Relaxed point defects in K2CeO3 (C2/m)

Each is one defect in a periodic cell, named by the atoms that it adds and removes. Nearby atoms may have rearranged, and its site needn't be the most stable one. Unless it was free, the lattice is the bulk crystal's, which may come from another functional.

O in place of one Ce atom (Ce7K16O25, charge -4), loosely relaxed in r2SCAN:
48
Lattice="-5.2485 -5.4071 6.2253 -5.2485 5.4071 6.2253 -7.2844 -5.4071 -6.1821" pbc="T T T"
K -7.183 -5.301 -6.038
O -7.281 -2.623 -2.32
O -10.369 -7.509 -1.887
O -7.56 -5.915 -1.669
O -10.768 -3.228 -1.611
O -6.829 -1.58 -1.359
K -9.535 -5.255 -0.199
K -6.429 -3.792 -0.076
K -9.313 -1.708 -0.097
K -3.287 -1.795 -0.033
O -11.151 -8.656 1.528
O -1.89 -0.453 1.662
O -11.236 -5.444 1.842
O -8.439 -7.492 1.921
O -8.524 -3.333 1.852
O -11.604 -2.118 1.893
O -5.44 -2.075 1.906
O -8.084 -0.029 1.898
Ce -10.522 -7.306 2.996
K -13.617 -5.65 3.13
K -7.351 -5.409 3.106
Ce -10.483 -3.651 3.095
Ce -4.218 -3.636 3.122
Ce -13.607 -1.818 3.117
Ce -7.352 -1.812 3.097
K -10.66 0.058 3.099
K -4.063 0.054 3.113
Ce -7.364 1.791 3.137
O -9.665 -5.335 4.278
O -12.341 -3.493 4.3
O -9.252 -2.091 4.312
O -6.61 -0.047 4.338
O -9.317 1.993 4.297
O -6.295 3.322 4.322
O -15.987 -5.379 4.396
O -6.187 -3.322 4.358
K -14.447 -3.687 6.134
K -11.412 -1.797 6.244
K -8.531 0.025 6.183
K -8.231 -3.788 6.275
K -5.388 -1.711 6.3
K -5.431 1.721 6.259
K -11.317 -5.262 6.363
O -7.932 -1.831 7.885
O -10.292 0.085 8.14
O -7.583 1.913 8.129
O -10.709 -3.425 8.165
Ce -9.43 -1.857 9.365

O in place of one Ce atom (Ce7K16O25, charge +3, atomic moments summing to 0.9 μB), loosely relaxed in r2SCAN:
48
Lattice="-5.2485 -5.4071 6.2253 -5.2485 5.4071 6.2253 -7.2844 -5.4071 -6.1821" pbc="T T T"
O -8.575 -5.123 -3.496
O -6.909 -2.782 -2.436
O -9.697 -3.106 -2.145
O -10.183 -7.527 -1.892
O -10.817 -3.329 -1.327
K -12.242 -6.881 -0.158
K -9.285 -5.163 -0.144
K -6.376 -3.513 0.017
K -3.21 -1.782 -0.03
K -12.557 -10.664 0.164
K -9.619 -1.57 0.23
K -6.078 0.14 0.182
O -11.374 -8.679 1.587
O -2.004 -0.389 1.677
O -8.394 -7.445 1.827
O -11.061 -5.336 1.902
O -8.529 -3.26 1.942
O -5.395 -2.085 1.938
O -8.074 0.016 1.948
O -11.741 -2.079 2.022
O -12.477 -8.092 2.375
Ce -10.209 -7.073 2.972
Ce -4.262 -3.613 3.124
Ce -13.637 -2.115 3.109
Ce -7.316 1.767 3.109
K -7.316 -5.32 3.179
Ce -10.421 -3.557 3.184
Ce -7.334 -1.767 3.16
K -10.702 0.138 3.199
K -4.066 0.068 3.19
K -13.547 -5.746 3.29
O -9.217 2.145 4.216
O -6.603 0.027 4.325
O -16.057 -5.446 4.391
O -9.723 -5.406 4.352
O -12.381 -3.409 4.4
O -6.086 -3.249 4.388
O -9.276 -2.048 4.391
O -6.207 3.351 4.362
K -8.561 0.153 6.088
K -14.539 -3.773 6.21
K -8.205 -3.642 6.34
K -11.45 -1.751 6.332
K -5.503 1.65 6.364
O -10.516 -3.263 8.217
O -10.185 -0.035 8.153
O -7.549 1.847 8.168
Ce -9.622 -1.744 9.511

O in place of one Ce atom (Ce7K16O25, charge +1, atomic moments summing to 0.9 μB), loosely relaxed in r2SCAN:
48
Lattice="-5.2485 -5.4071 6.2253 -5.2485 5.4071 6.2253 -7.2844 -5.4071 -6.1821" pbc="T T T"
O -7.541 -3.91 -2.611
O -9.905 -2.769 -2.594
O -7.294 -2.729 -1.962
O -10.242 -7.397 -1.876
O -7.508 -5.039 -1.763
K -3.253 -1.811 -0.051
K -9.55 -1.758 -0.015
K -9.352 -5.508 0.073
K -6.287 -3.662 0.238
K -6.083 0.123 0.198
K -12.494 -10.497 0.256
O -11.141 -8.563 1.578
O -1.891 -0.462 1.715
O -8.407 -7.412 1.908
O -11.261 -5.381 1.869
O -8.571 -3.336 1.911
O -11.65 -2.129 1.852
O -8.065 -0.049 1.872
O -5.395 -1.976 1.988
Ce -10.41 -7.263 2.936
Ce -13.639 -1.866 2.98
K -10.506 0.009 2.978
Ce -10.504 -3.622 3.116
Ce -7.374 1.769 3.105
Ce -4.221 -3.478 3.188
Ce -7.372 -1.791 3.151
K -4.009 0.221 3.154
K -13.628 -5.639 3.304
K -7.413 -5.354 3.325
O -9.274 2.004 4.244
O -9.877 -5.507 4.301
O -12.406 -3.296 4.303
O -6.616 0.012 4.326
O -16.133 -5.342 4.4
O -6.156 -3.254 4.384
O -9.281 -2.11 4.374
O -6.202 3.267 4.411
K -14.45 -3.722 6.128
K -11.508 -1.646 6.195
K -5.237 -1.616 6.207
K -8.521 0.037 6.171
K -8.302 -3.757 6.362
K -5.53 1.619 6.352
O -10.71 -3.233 8.148
O -10.294 0.123 8.134
O -7.576 1.907 8.182
O -7.72 -2.272 8.461
Ce -9.759 -1.583 9.365

O in place of one Ce atom (Ce7K16O25, charge +5, atomic moments summing to 2.6 μB), loosely relaxed in r2SCAN:
48
Lattice="-5.2485 -5.4071 6.2253 -5.2485 5.4071 6.2253 -7.2844 -5.4071 -6.1821" pbc="T T T"
O -8.406 -5.12 -3.359
O -7.095 -2.66 -2.472
O -9.765 -3.226 -2.358
O -10.165 -7.508 -1.905
O -10.64 -3.347 -1.363
K -12.248 -6.893 -0.19
K -9.246 -5.307 -0.018
K -6.329 -3.542 0.035
K -3.134 -1.702 0.005
K -9.59 -1.521 0.263
O -11.586 -8.685 1.687
O -1.869 -0.162 1.82
O -8.43 -7.462 1.852
O -8.542 -3.256 1.93
O -5.393 -2.076 1.931
O -11.063 -5.425 1.958
O -11.752 -2.092 2.025
O -8.082 0.046 1.978
O -12.691 -8.346 2.453
Ce -10.138 -7.033 3.079
K -7.307 -5.303 3.146
Ce -4.268 -3.589 3.106
K -4.159 0.004 3.142
Ce -7.307 1.769 3.13
K -13.579 -5.67 3.19
Ce -10.381 -3.554 3.178
Ce -13.61 -2.192 3.152
Ce -7.331 -1.768 3.15
K -10.612 0.09 3.205
O -16.04 -5.461 4.339
O -6.595 0.041 4.317
O -9.263 2.188 4.273
O -9.671 -5.373 4.388
O -12.362 -3.451 4.392
O -6.074 -3.252 4.365
O -9.271 -2.039 4.362
O -6.186 3.364 4.371
K -8.545 0.185 6.093
K -5.281 -5.339 6.209
K -14.568 -3.768 6.22
K -8.259 -3.606 6.261
K -11.459 -1.754 6.31
K -5.449 1.64 6.332
K -11.369 -5.249 6.392
O -10.197 -0.015 8.13
O -7.544 1.9 8.134
O -10.529 -3.253 8.23
Ce -9.668 -1.688 9.448

O in place of one Ce atom (Ce7K16O25, charge -1, atomic moments summing to 0.8 μB), loosely relaxed in r2SCAN:
48
Lattice="-5.2485 -5.4071 6.2253 -5.2485 5.4071 6.2253 -7.2844 -5.4071 -6.1821" pbc="T T T"
K -7.209 -5.199 -5.937
O -9.908 -3.043 -2.258
O -10.353 -7.486 -1.825
O -7.551 -5.846 -1.689
O -6.769 -1.803 -1.603
K -6.43 -3.795 -0.038
K -3.318 -1.815 0.009
K -9.33 -1.678 -0.009
K -12.538 -7.069 0.072
K -9.367 -5.526 0.081
K -6.14 0.059 0.097
O -11.235 -8.587 1.707
O -1.927 -0.471 1.706
O -11.257 -5.364 1.89
O -8.524 -3.323 1.88
O -11.614 -2.108 1.874
O -5.416 -2.066 1.94
O -8.083 -0.026 1.914
O -8.424 -7.485 1.984
O -14.538 -8.536 2.649
Ce -10.491 -3.624 3.089
Ce -7.35 -1.81 3.122
K -10.615 0.047 3.121
Ce -10.532 -7.241 3.15
K -7.368 -5.376 3.171
Ce -4.213 -3.537 3.154
Ce -13.591 -1.81 3.166
K -4.05 0.111 3.162
Ce -7.4 1.762 3.154
K -13.615 -5.598 3.281
O -9.686 -5.348 4.304
O -12.383 -3.432 4.314
O -6.586 -0.004 4.338
O -16.118 -5.445 4.406
O -6.135 -3.307 4.364
O -9.219 -2.099 4.352
O -9.227 1.941 4.355
O -6.152 3.315 4.425
K -8.277 -3.854 6.217
K -14.526 -3.693 6.233
K -11.416 -1.821 6.209
K -8.497 -0.032 6.175
K -5.54 1.661 6.409
O -7.664 -1.968 7.989
O -10.257 0.01 8.127
O -10.626 -3.287 8.235
O -7.591 1.914 8.199
Ce -9.699 -1.658 9.385

O in place of one Ce atom (Ce7K16O25, charge -3, atomic moments summing to 0.8 μB), loosely relaxed in r2SCAN:
48
Lattice="-5.2485 -5.4071 6.2253 -5.2485 5.4071 6.2253 -7.2844 -5.4071 -6.1821" pbc="T T T"
O -7.404 -2.75 -2.246
O -10.339 -7.497 -1.885
O -7.519 -5.823 -1.701
O -10.753 -3.206 -1.631
O -7.031 -1.722 -1.406
K -9.527 -5.217 -0.216
K -6.408 -3.874 0.047
K -3.258 -1.808 -0.038
K -9.477 -1.671 0.023
K -6.089 0.087 0.123
K -12.454 -10.658 0.166
O -11.161 -8.607 1.556
O -1.876 -0.434 1.681
O -11.225 -5.451 1.846
O -8.421 -7.472 1.887
O -8.533 -3.347 1.865
O -11.59 -2.123 1.899
O -5.455 -2.078 1.869
O -8.075 -0.036 1.89
Ce -10.411 -7.283 2.939
K -13.633 -5.563 3.086
K -7.33 -5.407 3.148
Ce -10.48 -3.643 3.101
Ce -4.195 -3.618 3.121
Ce -13.601 -1.783 3.115
Ce -7.342 -1.821 3.105
K -4.074 0.046 3.118
K -10.611 0.059 3.079
Ce -7.317 1.781 3.119
O -9.716 -5.435 4.267
O -12.327 -3.493 4.306
O -9.249 -2.112 4.323
O -6.606 -0.047 4.336
O -9.316 2.027 4.266
O -6.306 3.292 4.322
O -15.973 -5.357 4.398
O -6.17 -3.312 4.356
K -14.431 -3.69 6.115
K -11.402 -1.798 6.243
K -8.538 0.029 6.165
K -8.236 -3.785 6.3
K -5.4 -1.687 6.284
K -5.435 1.716 6.268
O -7.875 -1.824 7.908
O -10.695 -3.44 8.134
O -10.269 0.091 8.148
O -7.573 1.947 8.118
Ce -9.407 -1.852 9.355

K in place of one O atom (Ce8K17O23, charge +1), loosely relaxed in r2SCAN:
48
Lattice="-5.2485 -5.4071 6.2253 -5.2485 5.4071 6.2253 -7.2844 -5.4071 -6.1821" pbc="T T T"
O -8.965 -5.405 -4.138
Ce -8.401 -3.454 -3.145
O -10.255 -7.481 -1.833
O -10.256 -3.327 -1.829
O -7.12 -2.143 -1.776
K -9.085 -1.887 -0.048
K -12.512 -7.055 0.066
K -9.461 -5.404 0.064
K -12.513 -3.751 0.069
K -3.312 -1.717 0.141
K -6.216 -3.678 0.194
K -6.285 0.002 0.153
K -10.874 0.006 1.014
O -11.691 -8.667 2.008
O -8.554 -7.469 1.985
O -11.202 -5.405 2.016
O -8.552 -3.339 1.988
O -11.685 -2.139 2.007
O -5.43 -2.055 1.993
O -8.262 0.003 2.007
K -7.388 -5.406 3.069
Ce -13.646 -1.946 3.078
Ce -10.451 -7.191 3.226
Ce -10.453 -3.618 3.225
Ce -4.262 -3.596 3.227
Ce -7.382 -1.788 3.205
K -4.191 0.004 3.186
Ce -7.389 1.796 3.204
K -13.606 -5.404 3.29
K -10.53 0.004 3.798
O -12.367 -3.256 4.449
O -6.179 -3.288 4.392
O -6.627 0.004 4.371
O -6.178 3.295 4.392
O -9.723 -5.403 4.46
O -9.27 -2.104 4.456
O -9.271 2.112 4.458
O -16.119 -5.4 4.563
K -6.025 -5.403 5.828
K -14.33 -3.513 6.174
K -8.566 -3.682 6.37
K -11.461 -1.72 6.418
K -8.271 -0.001 6.415
O -10.679 -3.341 8.224
O -7.545 -2.012 8.155
O -10.192 0.004 8.226
O -7.544 2.018 8.154
Ce -9.507 -1.801 9.456

K in place of one O atom (Ce8K17O23, charge +3), loosely relaxed in r2SCAN:
48
Lattice="-5.2485 -5.4071 6.2253 -5.2485 5.4071 6.2253 -7.2844 -5.4071 -6.1821" pbc="T T T"
Ce -8.614 -3.702 -3.058
O -7.705 -5.336 -1.873
O -3.975 -3.126 -1.861
O -10.208 -7.464 -1.828
O -10.308 -3.265 -1.757
K -9.493 -5.404 0
K -12.528 -3.654 0.093
K -6.321 -3.694 0.144
K -9.509 -1.7 0.149
K -12.555 -7.05 0.176
K -3.293 -1.734 0.196
K -6.117 0.144 0.242
K -11.232 0.489 1.14
O -8.511 -7.465 1.84
O -1.753 0.014 1.841
O -8.521 -3.254 1.934
O -5.41 -2.054 1.94
O -11.129 -5.331 2.022
O -11.616 -1.941 2.005
O -8.189 0.055 1.962
O -11.899 -8.303 2.637
K -7.337 -5.328 2.931
Ce -10.192 -7.006 3.129
Ce -13.561 -1.818 3.145
Ce -7.322 1.795 3.148
K -13.549 -5.456 3.203
Ce -10.414 -3.495 3.181
Ce -4.182 -3.546 3.212
Ce -7.325 -1.756 3.162
K -4.221 0.002 3.22
K -10.387 0.079 3.822
O -6.621 0.043 4.349
O -6.163 3.289 4.292
O -9.677 -5.333 4.441
O -12.31 -3.286 4.354
O -6.094 -3.214 4.367
O -9.198 -2.081 4.399
O -16.132 -5.362 4.564
K -6.15 -5.439 5.635
K -14.211 -3.663 6.053
K -8.535 -3.625 6.325
K -11.524 -1.63 6.319
K -8.239 0.029 6.408
O -10.643 -3.285 8.179
O -7.576 -2.077 8.227
O -10.149 0.066 8.2
O -7.463 2.051 8.229
Ce -9.508 -1.738 9.406

K in place of one O atom (Ce8K17O23, charge +2, atomic moments summing to 0.7 μB), loosely relaxed in r2SCAN:
48
Lattice="-5.2485 -5.4071 6.2253 -5.2485 5.4071 6.2253 -7.2844 -5.4071 -6.1821" pbc="T T T"
Ce -8.531 -3.664 -3.056
O -10.225 -7.457 -1.817
O -7.683 -5.367 -1.832
O -10.333 -3.267 -1.773
K -9.507 -5.396 0.012
K -12.529 -3.655 0.099
K -6.311 -3.69 0.138
K -9.411 -1.743 0.1
K -12.555 -7.035 0.16
K -3.309 -1.719 0.192
K -6.151 0.13 0.214
K -11.187 0.353 1.049
O -8.523 -7.448 1.88
O -5.409 -2.045 1.95
O -1.75 0.025 1.863
O -11.157 -5.306 2.029
O -8.515 -3.256 1.952
O -11.619 -1.984 2.015
O -8.192 0.055 1.972
O -11.819 -8.421 2.388
K -7.343 -5.337 2.931
Ce -10.26 -7.051 3.153
K -13.563 -5.423 3.222
Ce -10.413 -3.519 3.202
Ce -4.192 -3.54 3.215
Ce -13.56 -1.79 3.162
Ce -7.33 -1.754 3.175
K -4.212 0.02 3.208
Ce -7.335 1.817 3.162
K -10.401 0.064 3.765
O -6.161 3.3 4.313
O -9.657 -5.318 4.446
O -12.321 -3.264 4.383
O -6.106 -3.213 4.37
O -9.196 -2.071 4.419
O -6.615 0.044 4.35
O -9.214 2.229 4.402
O -16.135 -5.347 4.567
K -6.186 -5.412 5.64
K -14.227 -3.619 6.091
K -11.513 -1.614 6.331
K -8.552 -3.609 6.364
K -8.25 0.056 6.401
O -10.663 -3.283 8.18
O -7.585 -2.028 8.224
O -10.144 0.071 8.209
O -7.478 2.079 8.231
Ce -9.491 -1.749 9.415

K in place of one Ce atom (Ce7K17O24, charge -3), loosely relaxed in r2SCAN:
48
Lattice="-5.2485 -5.4071 6.2253 -5.2485 5.4071 6.2253 -7.2844 -5.4071 -6.1821" pbc="T T T"
K -7.218 -5.347 -6.097
K -8.343 -3.596 -3.075
O -10.328 -7.488 -1.843
O -7.539 -5.754 -1.716
O -10.615 -3.211 -1.671
O -6.838 -1.858 -1.71
K -9.465 -5.359 -0.056
K -6.328 -3.75 -0.006
K -3.2 -1.751 -0.004
K -9.34 -1.657 -0.019
O -11.318 -8.619 1.74
O -1.862 -0.348 1.743
O -8.436 -7.46 1.919
O -11.212 -5.352 1.889
O -8.509 -3.307 1.882
O -11.604 -2.08 1.906
O -5.418 -2.071 1.915
O -8.07 -0.021 1.918
Ce -10.469 -7.22 3.118
K -13.591 -5.514 3.147
K -7.322 -5.381 3.124
Ce -10.469 -3.604 3.111
Ce -4.187 -3.605 3.143
Ce -13.587 -1.798 3.147
Ce -7.321 -1.798 3.125
K -10.531 0.036 3.124
K -4.121 0.04 3.127
Ce -7.321 1.82 3.125
O -9.656 -5.325 4.314
O -12.346 -3.423 4.336
O -9.229 -2.07 4.333
O -6.58 -0.021 4.334
O -9.215 2.008 4.332
O -6.215 3.355 4.331
O -15.971 -5.352 4.405
O -6.142 -3.306 4.374
K -14.566 -3.679 6.241
K -8.455 0.031 6.22
K -5.333 1.728 6.234
K -11.443 -5.377 6.256
K -8.327 -3.752 6.262
K -11.445 -1.751 6.251
K -5.32 -1.656 6.278
O -7.811 -1.858 7.961
O -10.68 -3.397 8.14
O -7.552 1.986 8.145
O -10.239 0.08 8.16
Ce -9.431 -1.815 9.36

K in place of one Ce atom (Ce7K17O24, charge -2, atomic moments summing to 0.8 μB), loosely relaxed in r2SCAN:
48
Lattice="-5.2485 -5.4071 6.2253 -5.2485 5.4071 6.2253 -7.2844 -5.4071 -6.1821" pbc="T T T"
K -7.236 -5.357 -6.104
K -8.349 -3.62 -3.079
O -10.326 -7.485 -1.846
O -7.543 -5.738 -1.72
O -10.628 -3.201 -1.665
O -6.819 -1.864 -1.714
K -9.457 -5.358 -0.059
K -6.335 -3.779 0.018
K -3.192 -1.745 0.019
K -9.382 -1.633 0.02
O -11.298 -8.605 1.736
O -1.865 -0.33 1.747
O -8.458 -7.459 1.928
O -11.203 -5.362 1.892
O -8.516 -3.306 1.88
O -11.615 -2.075 1.911
O -5.418 -2.093 1.918
O -8.072 -0.017 1.925
Ce -10.438 -7.208 3.112
K -13.596 -5.499 3.141
K -7.318 -5.376 3.126
Ce -10.469 -3.597 3.097
Ce -13.594 -1.789 3.146
Ce -7.325 -1.801 3.127
K -4.124 0.03 3.106
Ce -7.323 1.796 3.131
Ce -4.185 -3.603 3.153
K -10.528 0.024 3.15
O -9.667 -5.353 4.304
O -12.354 -3.409 4.32
O -9.232 -2.09 4.334
O -6.577 -0.019 4.331
O -9.209 2.026 4.336
O -6.187 3.352 4.319
O -15.981 -5.363 4.401
O -6.134 -3.306 4.373
K -8.321 -3.767 6.246
K -14.542 -3.685 6.214
K -11.45 -1.743 6.229
K -5.286 -1.631 6.236
K -8.455 0.033 6.21
K -11.438 -5.363 6.277
K -5.351 1.727 6.254
O -7.817 -1.868 7.963
O -10.689 -3.379 8.143
O -10.227 0.048 8.17
O -7.545 1.999 8.155
Ce -9.441 -1.808 9.359

Ce in place of one K atom (Ce9K15O24, charge +3), loosely relaxed in r2SCAN:
48
Lattice="-5.2485 -5.4071 6.2253 -5.2485 5.4071 6.2253 -7.2844 -5.4071 -6.1821" pbc="T T T"
Ce -8.343 -3.629 -3.077
O -10.241 -7.495 -1.951
O -7.34 -1.76 -1.985
O -7.645 -5.402 -1.862
O -10.242 -3.317 -1.948
K -6.346 -3.688 0.014
K -3.057 -1.719 0.017
K -9.485 -5.41 0.051
K -9.426 -1.68 0.066
K -6.171 0.001 0.086
O -8.588 -7.484 1.934
O -8.591 -3.33 1.935
O -5.379 -2.127 1.902
O -8.029 0 1.943
O -1.755 0.002 1.887
O -11.695 -8.727 2.013
O -11.694 -2.087 2.011
O -11.561 -5.406 2.06
K -7.325 -5.405 3.125
Ce -4.227 -3.589 3.099
Ce -13.588 -1.77 3.146
Ce -7.323 -1.794 3.123
K -4.21 0.002 3.096
Ce -7.329 1.796 3.125
Ce -10.43 -7.226 3.152
Ce -13.587 -5.412 3.152
Ce -10.431 -3.589 3.151
K -10.443 0.002 3.152
O -15.62 -5.404 4.228
O -12.591 -3.648 4.238
O -9.73 -5.411 4.272
O -6.067 -3.328 4.317
O -9.273 -2.129 4.344
O -6.624 0.002 4.306
O -9.274 2.13 4.348
O -6.066 3.33 4.313
K -17.696 -5.409 6.241
K -8.305 -3.684 6.243
K -11.595 -1.718 6.231
K -5.217 -1.682 6.175
K -8.483 0.007 6.161
K -5.217 1.683 6.175
K -14.678 -3.725 6.295
O -10.627 -3.276 8.128
O -7.31 -1.754 8.231
O -10.17 0.001 8.199
O -7.307 1.753 8.239
Ce -9.471 -1.817 9.324

Ce in place of one K atom (Ce9K15O24, charge +2, atomic moments summing to 0.9 μB), loosely relaxed in r2SCAN:
48
Lattice="-5.2485 -5.4071 6.2253 -5.2485 5.4071 6.2253 -7.2844 -5.4071 -6.1821" pbc="T T T"
Ce -8.346 -3.624 -3.081
O -7.308 -1.796 -1.963
O -10.263 -7.486 -1.928
O -7.633 -5.403 -1.853
O -10.263 -3.324 -1.925
K -9.482 -5.408 0.039
K -6.336 -3.692 0.011
K -3.065 -1.713 0.014
K -9.429 -1.685 0.062
K -6.175 -0.002 0.078
O -8.57 -7.486 1.927
O -8.569 -3.327 1.928
O -5.391 -2.112 1.898
O -8.034 0.001 1.939
O -1.77 0.001 1.876
O -11.675 -8.735 1.993
O -11.507 -5.409 2.039
O -11.675 -2.079 1.99
Ce -13.591 -5.409 3.144
K -7.323 -5.406 3.123
Ce -10.435 -3.586 3.149
Ce -4.22 -3.587 3.098
Ce -13.591 -1.778 3.146
Ce -7.323 -1.798 3.125
K -4.21 0.003 3.092
Ce -7.324 1.801 3.125
Ce -10.434 -7.227 3.15
K -10.443 0 3.156
O -15.676 -5.406 4.25
O -9.715 -5.409 4.287
O -12.558 -3.612 4.262
O -6.083 -3.326 4.324
O -6.617 0.001 4.31
O -6.079 3.33 4.321
O -9.259 -2.114 4.351
O -9.26 2.115 4.351
K -8.313 -3.692 6.243
K -11.586 -1.713 6.231
K -5.22 -1.686 6.185
K -8.473 0.003 6.173
K -5.221 1.685 6.186
K -17.701 -5.407 6.253
K -14.68 -3.719 6.288
O -10.638 -3.29 8.122
O -7.344 -1.794 8.21
O -10.183 -0.001 8.185
O -7.344 1.795 8.214
Ce -9.464 -1.819 9.323
